Relaxed crystal structures

Pt2SnVSe6 (P63/mcm), relaxed in r2SCAN+rVV10:
{"group": "P6_3/mcm", "cell": {"a": 6.405, "c": 13.632}, "sites": [["Pt", "4d", "1/3", "2/3", 0], ["Sn", "2a", 0, 0, 0.25], ["V", "2b", 0, 0, 0], ["Se", "12k", 0.3459, 0, 0.102]]}

Pt2SnVSe6 (P-1), relaxed in r2SCAN+rVV10:
{"group": "P-1", "cell": {"a": 6.47, "b": 6.847, "c": 11.459, "alpha": 74.07, "beta": 73.86, "gamma": 63.31}, "sites": [["Pt", "2i", 0.1723, 0.4869, 0.8371], ["Pt", "2i", 0.3145, 0.0223, 0.6666], ["Sn", "1a", 0, 0, 0], ["Sn", "1h", 0.5, 0.5, 0.5], ["V", "2i", 0.2417, 0.2227, 0.2327], ["Se", "2i", 0.0815, 0.9477, 0.2241], ["Se", "2i", 0.1217, 0.4397, 0.6412], ["Se", "2i", 0.1958, 0.5445, 0.0363], ["Se", "2i", 0.293, 0.9699, 0.4403], ["Se", "2i", 0.4245, 0.0322, 0.8982], ["Se", "2i", 0.4926, 0.6126, 0.7171]]}

Pt2SnVSe6 (P3m1), relaxed in r2SCAN+rVV10:
{"group": "P3m1", "cell": {"a": 3.719, "c": 36.389}, "sites": [["Sn", "1c", "2/3", "1/3", 0], ["Pt", "1a", 0, 0, 0.0439], ["Se", "1b", "1/3", "2/3", 0.0793], ["Se", "1c", "2/3", "1/3", 0.1499], ["V", "1a", 0, 0, 0.1887], ["Se", "1b", "1/3", "2/3", 0.2265], ["Se", "1c", "2/3", "1/3", 0.3006], ["Pt", "1a", 0, 0, 0.3363], ["Se", "1b", "1/3", "2/3", 0.3722], ["Se", "1c", "2/3", "1/3", 0.4564], ["Sn", "1b", "1/3", "2/3", 0.5007], ["Se", "1a", 0, 0, 0.545], ["Se", "1b", "1/3", "2/3", 0.6278], ["Pt", "1a", 0, 0, 0.6638], ["Se", "1c", "2/3", "1/3", 0.6995], ["Se", "1b", "1/3", "2/3", 0.7735], ["V", "1a", 0, 0, 0.8113], ["Se", "1c", "2/3", "1/3", 0.8501], ["Se", "1b", "1/3", "2/3", 0.9207], ["Pt", "1a", 0, 0, 0.9561]]}

Pt2SnSe2 (P63/mmc), no spin, relaxed in r2SCAN+rVV10:
{"group": "P6_3/mmc", "cell": {"a": 3.906, "c": 15.344}, "sites": [["Sn", "2c", "1/3", "2/3", 0.25], ["Pt", "4e", 0, 0, 0.1558], ["Se", "4f", "2/3", "1/3", 0.0757]]}

Pt2SnVSe6 (Pm), relaxed in r2SCAN+rVV10:
{"group": "Pm", "cell": {"a": 5.59, "b": 3.727, "c": 31.245, "beta": 93.29}, "sites": [["Pt", "1a", 0, 0, 0], ["V", "1b", 0.9681, 0.5, 0.1096], ["V", "1a", 0.9995, 0, 0.1974], ["V", "1b", 1.0415, 0.5, 0.285], ["Pt", "1a", 1.0814, 0, 0.3909], ["Pt", "1b", 1.1235, 0.5, 0.4934], ["Sn", "1a", 1.1333, 0, 0.5979], ["Pt", "1b", 1.1315, 0.5, 0.7037], ["Pt", "1a", 1.0755, 0, 0.8089], ["Pt", "1b", 0.5341, 0.5, 0.9042], ["Sn", "1b", 0.3118, 0.5, 0.9804], ["Sn", "1b", 0.772, 0.5, 0.8306], ["Se", "1a", 0.2065, 0, 0.0724], ["Se", "1b", 0.2554, 0.5, 0.167], ["Se", "1a", 0.2946, 0, 0.2606], ["Se", "1b", 0.3032, 0.5, 0.3568], ["Se", "1a", 0.3454, 0, 0.459], ["Se", "1b", 0.4005, 0.5, 0.5613], ["Se", "1a", 0.3735, 0, 0.6752], ["Se", "1b", 0.354, 0.5, 0.7798], ["Se", "1a", 0.2605, 0, 0.8826], ["Se", "1a", 0.8042, 0, 0.9272], ["Se", "1b", 0.7285, 0.5, 0.03], ["Se", "1a", 0.7124, 0, 0.1333], ["Se", "1b", 0.7463, 0.5, 0.2279], ["Se", "1a", 0.8177, 0, 0.3239], ["Se", "1b", 0.8626, 0.5, 0.4256], ["Se", "1a", 0.879, 0, 0.5229], ["Se", "1b", 0.8644, 0.5, 0.6369], ["Se", "1a", 0.8899, 0, 0.7348]]}

Pt2SnVSe6 (Pmn21), relaxed in r2SCAN+rVV10:
{"group": "Pmn2_1", "cell": {"a": 3.704, "b": 63.018, "c": 5.605}, "sites": [["Pt", "2a", 0, 0.0246, 0], ["Pt", "2a", 0.5, 0.0766, 0.8969], ["Sn", "2a", 0, 0.1288, 0.8523], ["Pt", "2a", 0.5, 0.1809, 0.8282], ["Pt", "2a", 0, 0.2317, 0.836], ["V", "2a", 0.5, 0.2842, 0.8418], ["V", "2a", 0, 0.3275, 0.8562], ["V", "2a", 0.5, 0.3709, 0.8669], ["Pt", "2a", 0, 0.4235, 0.8465], ["Pt", "2a", 0.5, 0.4752, 0.7521], ["Sn", "2a", 0.5, 0.0128, 0.299], ["Sn", "2a", 0, 0.4872, 0.4502], ["Se", "2a", 0, 0.062, 0.1522], ["Se", "2a", 0.5, 0.11, 0.1357], ["Se", "2a", 0, 0.1661, 0.0819], ["Se", "2a", 0.5, 0.2144, 0.0663], ["Se", "2a", 0, 0.2649, 0.0786], ["Se", "2a", 0.5, 0.3124, 0.119], ["Se", "2a", 0, 0.3592, 0.1292], ["Se", "2a", 0.5, 0.4074, 0.0844], ["Se", "2a", 0, 0.4614, 0.0437], ["Se", "2a", 0.5, 0.0385, 0.7059], ["Se", "2a", 0, 0.0905, 0.6416], ["Se", "2a", 0.5, 0.1474, 0.5743], ["Se", "2a", 0, 0.198, 0.5947], ["Se", "2a", 0.5, 0.2487, 0.6029], ["Se", "2a", 0, 0.2963, 0.581], ["Se", "2a", 0.5, 0.3428, 0.5903], ["Se", "2a", 0, 0.3897, 0.6257], ["Se", "2a", 0.5, 0.438, 0.5899]]}

Pt2SnVSe6 (Pnnm), relaxed in r2SCAN+rVV10:
{"group": "Pnnm", "cell": {"a": 5.635, "b": 83.227, "c": 3.742}, "sites": [["V", "2a", 0, 0, 0], ["V", "2d", 0, 0.5, 0.5], ["V", "4g", 0.0095, 0.037, 0.5], ["Pt", "4g", 0.0105, 0.0755, 0], ["Pt", "4g", 0.0183, 0.1137, 0.5], ["Sn", "4g", -0.0027, 0.153, 0], ["Pt", "4g", 0.9543, 0.1923, 0.5], ["Pt", "4g", 0.8512, 0.2315, 0], ["Sn", "4g", 0.5551, 0.2403, 0.5], ["Se", "4g", 0.7014, 0.2032, 0], ["Se", "4g", 0.7163, 0.167, 0.5], ["Se", "4g", 0.7679, 0.1247, 0], ["Se", "4g", 0.781, 0.0883, 0.5], ["Se", "4g", 0.7716, 0.05, 0], ["Se", "4g", 0.7431, 0.0127, 0.5], ["Se", "4g", 0.143, 0.2211, 0.5], ["Se", "4g", 0.2072, 0.1819, 0], ["Se", "4g", 0.272, 0.1389, 0.5], ["Se", "4g", 0.2489, 0.1009, 0], ["Se", "4g", 0.2463, 0.0631, 0.5], ["Se", "4g", 0.267, 0.0257, 0]]}

Pt2SnVSe6 (Pm), relaxed in r2SCAN+rVV10:
{"group": "Pm", "cell": {"a": 5.509, "b": 3.721, "c": 31.558, "beta": 93.04}, "sites": [["Pt", "1a", 0, 0, 0], ["V", "1b", 0.946, 0.5, 0.1034], ["Pt", "1a", 0.993, 0, 0.2059], ["V", "1b", 0.0341, 0.5, 0.2869], ["Pt", "1a", 0.0552, 0, 0.3949], ["Sn", "1b", 0.0636, 0.5, 0.4996], ["Pt", "1a", 0.083, 0, 0.6039], ["V", "1b", 0.115, 0.5, 0.705], ["Pt", "1a", 0.0684, 0, 0.8085], ["Pt", "1b", 0.5347, 0.5, 0.9043], ["Sn", "1b", 0.3087, 0.5, 0.979], ["Sn", "1b", 0.7589, 0.5, 0.8294], ["Se", "1a", 0.2107, 0, 0.0724], ["Se", "1b", 0.2125, 0.5, 0.1705], ["Se", "1a", 0.3097, 0, 0.2678], ["Se", "1b", 0.2774, 0.5, 0.3605], ["Se", "1a", 0.3314, 0, 0.4613], ["Se", "1b", 0.3251, 0.5, 0.5738], ["Se", "1a", 0.3548, 0, 0.671], ["Se", "1b", 0.3484, 0.5, 0.7796], ["Se", "1a", 0.2623, 0, 0.8809], ["Se", "1a", 0.8078, 0, 0.9275], ["Se", "1b", 0.7189, 0.5, 0.0287], ["Se", "1a", 0.7114, 0, 0.1387], ["Se", "1b", 0.725, 0.5, 0.2324], ["Se", "1a", 0.8107, 0, 0.3258], ["Se", "1b", 0.8086, 0.5, 0.4243], ["Se", "1a", 0.7982, 0, 0.5384], ["Se", "1b", 0.8526, 0.5, 0.6372], ["Se", "1a", 0.8542, 0, 0.7364]]}

Pt2SnVSe6 (Pnnm), relaxed in r2SCAN+rVV10:
{"group": "Pnnm", "cell": {"a": 5.562, "b": 82.687, "c": 3.75}, "sites": [["V", "2a", 0, 0, 0], ["V", "2d", 0, 0.5, 0.5], ["V", "4g", 0.0058, 0.0381, 0.5], ["Pt", "4g", 0.0091, 0.0766, 0], ["Sn", "4g", 0.9938, 0.116, 0.5], ["Pt", "4g", 0.9792, 0.156, 0], ["Pt", "4g", 1.0003, 0.195, 0.5], ["Pt", "4g", 0.5665, 0.2317, 0], ["Sn", "4g", 0.2644, 0.2216, 0.5], ["Se", "4g", 0.7434, 0.013, 0.5], ["Se", "4g", 0.2608, 0.0259, 0], ["Se", "4g", 0.7637, 0.051, 0], ["Se", "4g", 0.2455, 0.064, 0.5], ["Se", "4g", 0.7583, 0.0878, 0.5], ["Se", "4g", 0.27, 0.1017, 0], ["Se", "4g", 0.7206, 0.1308, 0], ["Se", "4g", 0.2292, 0.1447, 0.5], ["Se", "4g", 0.745, 0.1688, 0.5], ["Se", "4g", 0.2244, 0.1815, 0], ["Se", "4g", 0.73, 0.2038, 0], ["Se", "4g", 0.8779, 0.2412, 0.5]]}

Pt2SnVSe6 (P1), relaxed in r2SCAN+rVV10:
{"group": "P1", "cell": {"a": 6.836, "b": 6.837, "c": 16.039, "alpha": 81.74, "beta": 85.68, "gamma": 60.09}, "sites": [["Pt", "1a", 0, 0, 0], ["Pt", "1a", 0.0045, 0.0955, 0.7023], ["Pt", "1a", 0.3434, 0.3413, 0], ["Pt", "1a", 0.3484, 0.4369, 0.7022], ["Pt", "1a", 0.6668, 0.7764, 0.7022], ["Pt", "1a", 0.6819, 0.6596, 0.0001], ["Sn", "1a", 0.0092, 0.4607, 0.6242], ["Sn", "1a", 0.3393, 0.9758, 0.078], ["Sn", "1a", 0.6647, 0.2279, 0.3514], ["V", "1a", 0.1587, 0.25, 0.3502], ["V", "1a", 0.1685, 0.7251, 0.351], ["V", "1a", 0.6435, 0.7348, 0.3523], ["Se", "1a", 0.0065, 0.7265, 0.7781], ["Se", "1a", 0.007, 0.6414, 0.0733], ["Se", "1a", 0.016, 0.0258, 0.4493], ["Se", "1a", 0.0262, 0.3425, 0.9235], ["Se", "1a", 0.3126, 0.4431, 0.2484], ["Se", "1a", 0.3196, 0.9401, 0.255], ["Se", "1a", 0.3217, 0.0944, 0.7789], ["Se", "1a", 0.3409, 0.7956, 0.629], ["Se", "1a", 0.3416, 0.7103, 0.924], ["Se", "1a", 0.4769, 0.0312, 0.4525], ["Se", "1a", 0.4839, 0.5468, 0.4537], ["Se", "1a", 0.6585, 0.0255, 0.9242], ["Se", "1a", 0.6733, 0.1266, 0.6285], ["Se", "1a", 0.6758, 0.3094, 0.0738], ["Se", "1a", 0.6893, 0.4112, 0.778], ["Se", "1a", 0.8297, 0.4474, 0.2506], ["Se", "1a", 0.835, 0.9091, 0.2531], ["Se", "1a", 0.9837, 0.5432, 0.4474]]}

Pt2SnVSe6 (P21/m), relaxed in r2SCAN+rVV10:
{"group": "P2_1/m", "cell": {"a": 5.609, "b": 3.735, "c": 83.03, "beta": 90.61}, "sites": [["V", "2e", 0.0046, 0.25, 0.0158], ["V", "2e", 0.026, 0.75, 0.0567], ["V", "2e", 0.5256, 0.75, 0.0555], ["V", "2e", 0.0393, 0.25, 0.0936], ["Pt", "2e", 0.9634, 0.75, 0.1331], ["Pt", "2e", 0.4376, 0.25, 0.1697], ["Pt", "2e", 0.9966, 0.75, 0.2065], ["Pt", "2e", 1.0155, 0.25, 0.2454], ["Pt", "2e", 0.9898, 0.25, 0.3246], ["Pt", "2e", 1.0022, 0.75, 0.3631], ["Pt", "2e", 1.0147, 0.25, 0.4016], ["Pt", "2e", 0.9933, 0.25, 0.4807], ["Sn", "2e", 0.6557, 0.25, 0.1416], ["Sn", "2e", 0.7403, 0.75, 0.1796], ["Sn", "2e", 1.0025, 0.75, 0.285], ["Sn", "2e", 1.0041, 0.75, 0.4412], ["Se", "2e", 0.2688, 0.75, 0.0064], ["Se", "2e", 0.2702, 0.25, 0.0428], ["Se", "2e", 0.7815, 0.75, 0.0308], ["Se", "2e", 0.2975, 0.75, 0.082], ["Se", "2e", 0.7703, 0.25, 0.0692], ["Se", "2e", 0.2514, 0.25, 0.1225], ["Se", "2e", 0.7879, 0.75, 0.1057], ["Se", "2e", 0.1346, 0.75, 0.1607], ["Se", "2e", 0.2645, 0.25, 0.1978], ["Se", "2e", 0.2481, 0.75, 0.2328], ["Se", "2e", 0.2745, 0.25, 0.2707], ["Se", "2e", 0.2379, 0.75, 0.3134], ["Se", "2e", 0.2309, 0.25, 0.3502], ["Se", "2e", 0.2454, 0.75, 0.3887], ["Se", "2e", 0.2747, 0.25, 0.4267], ["Se", "2e", 0.2418, 0.75, 0.4695], ["Se", "2e", 0.2354, 0.25, 0.5063], ["Se", "2e", 0.7725, 0.25, 0.2197], ["Se", "2e", 0.7661, 0.75, 0.2565], ["Se", "2e", 0.7308, 0.25, 0.2995], ["Se", "2e", 0.759, 0.75, 0.3375], ["Se", "2e", 0.7735, 0.25, 0.376], ["Se", "2e", 0.7667, 0.75, 0.4129], ["Se", "2e", 0.7333, 0.25, 0.4557]]}

PtSnSe4 (P2/m), no spin, relaxed in r2SCAN+rVV10:
{"group": "P2/m", "cell": {"a": 5.784, "b": 3.78, "c": 6.519, "beta": 91.2}, "sites": [["Pt", "1a", 0, 0, 0], ["Sn", "1f", 0, 0.5, 0.5], ["Se", "2m", 0.2601, 0, 0.3171], ["Se", "2n", 0.763, 0.5, 0.1432]]}

Pt2SnVSe6 (P1), relaxed in r2SCAN+rVV10:
{"group": "P1", "cell": {"a": 5.61, "b": 7.448, "c": 41.692, "alpha": 87.65, "beta": 90.49, "gamma": 90.06}, "sites": [["Pt", "1a", 0, 0, 0], ["Pt", "1a", -0.0001, 0.5032, 0], ["Sn", "1a", 0.0057, 0.2335, 0.0787], ["Pt", "1a", 0.0033, 0.7334, 0.0789], ["Pt", "1a", -0.0002, 0.4654, 0.157], ["Pt", "1a", -0.0001, 0.9653, 0.157], ["Pt", "1a", -0.0004, 0.1975, 0.2351], ["Sn", "1a", -0.0014, 0.6973, 0.2351], ["Pt", "1a", 0.0001, 0.4294, 0.3131], ["Pt", "1a", 0.0025, 0.9297, 0.313], ["Sn", "1a", 0.0087, 0.1636, 0.3916], ["Pt", "1a", 0.0083, 0.6648, 0.3909], ["Sn", "1a", 0.0073, 0.395, 0.47], ["Pt", "1a", 0.0086, 0.8931, 0.4701], ["Pt", "1a", 0.0232, 0.1282, 0.5472], ["Pt", "1a", 0.0184, 0.6279, 0.548], ["V", "1a", 0.0282, 0.3446, 0.6257], ["V", "1a", 0.0385, 0.8773, 0.6225], ["V", "1a", 0.0458, 0.0776, 0.698], ["V", "1a", 0.0466, 0.5623, 0.696], ["V", "1a", 0.5445, 0.0654, 0.7002], ["V", "1a", 0.5484, 0.5772, 0.6993], ["V", "1a", 0.0545, 0.2959, 0.7756], ["V", "1a", 0.0536, 0.81, 0.7762], ["Pt", "1a", 0.9691, 0.0353, 0.8536], ["Pt", "1a", 0.9696, 0.5351, 0.8535], ["Pt", "1a", 0.443, 0.2684, 0.9267], ["Pt", "1a", 0.4431, 0.7683, 0.9266], ["Sn", "1a", 0.6619, 0.2815, 0.8706], ["Sn", "1a", 0.6628, 0.7807, 0.8706], ["Sn", "1a", 0.7463, 0.0139, 0.9463], ["Sn", "1a", 0.7463, 0.514, 0.9464], ["Se", "1a", 0.2578, 0.5051, 0.0527], ["Se", "1a", 0.2578, 0.9741, 0.0527], ["Se", "1a", 0.2492, 0.2208, 0.1344], ["Se", "1a", 0.233, 0.7214, 0.1315], ["Se", "1a", 0.2482, 0.439, 0.2077], ["Se", "1a", 0.2483, 0.9687, 0.2077], ["Se", "1a", 0.233, 0.1862, 0.287], ["Se", "1a", 0.2505, 0.6844, 0.2901], ["Se", "1a", 0.2524, 0.4341, 0.3631], ["Se", "1a", 0.2551, 0.9047, 0.3632], ["Se", "1a", 0.2768, 0.135, 0.4455], ["Se", "1a", 0.2531, 0.6652, 0.442], ["Se", "1a", 0.2661, 0.3861, 0.5245], ["Se", "1a", 0.2479, 0.8826, 0.5214], ["Se", "1a", 0.2838, 0.1166, 0.5967], ["Se", "1a", 0.2591, 0.6151, 0.599], ["Se", "1a", 0.3147, 0.3281, 0.6723], ["Se", "1a", 0.2989, 0.8307, 0.6719], ["Se", "1a", 0.3101, 0.0584, 0.751], ["Se", "1a", 0.2918, 0.5602, 0.749], ["Se", "1a", 0.2613, 0.2901, 0.8325], ["Se", "1a", 0.2614, 0.7901, 0.8327], ["Se", "1a", 0.1398, 0.0224, 0.9085], ["Se", "1a", 0.1395, 0.5225, 0.9085], ["Se", "1a", 0.2613, 0.2559, 0.9822], ["Se", "1a", 0.2701, 0.7558, 0.9825], ["Se", "1a", 0.7549, 0.2462, 0.0227], ["Se", "1a", 0.7715, 0.7454, 0.0265], ["Se", "1a", 0.7528, 0.4919, 0.106], ["Se", "1a", 0.7529, 0.962, 0.106], ["Se", "1a", 0.7669, 0.2092, 0.1828], ["Se", "1a", 0.7503, 0.7101, 0.1796], ["Se", "1a", 0.7498, 0.4258, 0.2624], ["Se", "1a", 0.7506, 0.9562, 0.2625], ["Se", "1a", 0.7552, 0.173, 0.3361], ["Se", "1a", 0.7717, 0.6743, 0.3392], ["Se", "1a", 0.7401, 0.4238, 0.4154], ["Se", "1a", 0.7623, 0.8922, 0.4188], ["Se", "1a", 0.7641, 0.1231, 0.4979], ["Se", "1a", 0.7614, 0.6542, 0.498], ["Se", "1a", 0.7905, 0.3705, 0.5735], ["Se", "1a", 0.7853, 0.8745, 0.5725], ["Se", "1a", 0.7723, 0.091, 0.6482], ["Se", "1a", 0.786, 0.5996, 0.6472], ["Se", "1a", 0.7952, 0.3168, 0.7248], ["Se", "1a", 0.8079, 0.8141, 0.7244], ["Se", "1a", 0.7894, 0.0474, 0.7991], ["Se", "1a", 0.8013, 0.5472, 0.7984]]}

Pt3SnSe6 (P3m1), no spin, relaxed in r2SCAN+rVV10:
{"group": "P3m1", "cell": {"a": 3.79, "c": 34.663}, "sites": [["Sn", "1c", "2/3", "1/3", 0], ["Pt", "1a", 0, 0, 0.0439], ["Se", "1b", "1/3", "2/3", 0.0801], ["Se", "1c", "2/3", "1/3", 0.1496], ["Pt", "1a", 0, 0, 0.1862], ["Se", "1b", "1/3", "2/3", 0.2226], ["Se", "1c", "2/3", "1/3", 0.2954], ["Pt", "1a", 0, 0, 0.3317], ["Se", "1b", "1/3", "2/3", 0.3684], ["Se", "1c", "2/3", "1/3", 0.4539], ["Sn", "1b", "1/3", "2/3", 0.4997], ["Se", "1a", 0, 0, 0.5456], ["Se", "1b", "1/3", "2/3", 0.6313], ["Pt", "1a", 0, 0, 0.6682], ["Se", "1c", "2/3", "1/3", 0.7044], ["Se", "1b", "1/3", "2/3", 0.7774], ["Pt", "1a", 0, 0, 0.8138], ["Se", "1c", "2/3", "1/3", 0.8504], ["Se", "1b", "1/3", "2/3", 0.9199], ["Pt", "1a", 0, 0, 0.9561]]}

Pt3SnSe6 (Pm), no spin, relaxed in r2SCAN+rVV10:
{"group": "Pm", "cell": {"a": 5.377, "b": 3.77, "c": 32.127, "beta": 90.6}, "sites": [["Pt", "1a", 0, 0, 0], ["Pt", "1b", 0.9146, 0.5, 0.1016], ["Pt", "1a", 0.9162, 0, 0.2009], ["Pt", "1b", -0.077, 0.5, 0.3007], ["Pt", "1a", -0.0649, 0, 0.4005], ["Pt", "1b", -0.0481, 0.5, 0.5004], ["Sn", "1a", -0.0591, 0, 0.6036], ["Pt", "1b", -0.0667, 0.5, 0.7064], ["Pt", "1a", 0.9666, 0, 0.8071], ["Pt", "1b", 0.5308, 0.5, 0.9044], ["Sn", "1b", 0.3029, 0.5, 0.9762], ["Sn", "1a", 0.2271, 0, 0.8772], ["Se", "1b", 0.6959, 0.5, 0.8312], ["Se", "1a", 0.1706, 0, 0.0715], ["Se", "1b", 0.1537, 0.5, 0.168], ["Se", "1a", 0.1627, 0, 0.2677], ["Se", "1b", 0.1722, 0.5, 0.3671], ["Se", "1a", 0.1879, 0, 0.4665], ["Se", "1b", 0.2196, 0.5, 0.5653], ["Se", "1a", 0.1881, 0, 0.677], ["Se", "1b", 0.1921, 0.5, 0.772], ["Se", "1a", 0.8323, 0, 0.9282], ["Se", "1b", 0.706, 0.5, 0.0281], ["Se", "1a", 0.6715, 0, 0.1334], ["Se", "1b", 0.6759, 0.5, 0.2337], ["Se", "1a", 0.6846, 0, 0.3338], ["Se", "1b", 0.7002, 0.5, 0.4339], ["Se", "1a", 0.6978, 0, 0.5295], ["Se", "1b", 0.6619, 0.5, 0.6406], ["Se", "1a", 0.6983, 0, 0.7398]]}

Pt2SnVSe6 (P21/m), relaxed in r2SCAN+rVV10:
{"group": "P2_1/m", "cell": {"a": 6.452, "b": 3.703, "c": 37.12, "beta": 91.3}, "sites": [["Pt", "2e", 0.0943, 0.25, 0.0399], ["Pt", "2e", 0.7027, 0.25, 0.7463], ["Pt", "2e", 0.7233, 0.25, 0.8796], ["Pt", "2e", 0.8009, 0.25, 0.2523], ["Sn", "2e", 0.1583, 0.25, 0.3063], ["Sn", "2e", 0.4515, 0.25, 0.2059], ["V", "2e", 0.4429, 0.25, 0.4639], ["V", "2e", 0.6702, 0.25, 0.6078], ["Se", "2e", 0.0001, 0.25, 0.6509], ["Se", "2e", 0.0357, 0.25, 0.9211], ["Se", "2e", 0.0319, 0.25, 0.7799], ["Se", "2e", 0.1337, 0.25, 0.4226], ["Se", "2e", 0.1251, 0.25, 0.1562], ["Se", "2e", 0.3653, 0.25, 0.7148], ["Se", "2e", 0.3663, 0.25, 0.5709], ["Se", "2e", 0.4044, 0.25, 0.8405], ["Se", "2e", 0.4097, 0.25, 0.0809], ["Se", "2e", 0.4808, 0.25, 0.3531], ["Se", "2e", 0.7489, 0.25, 0.5034], ["Se", "2e", 0.7772, 0.25, 0.9995]]}
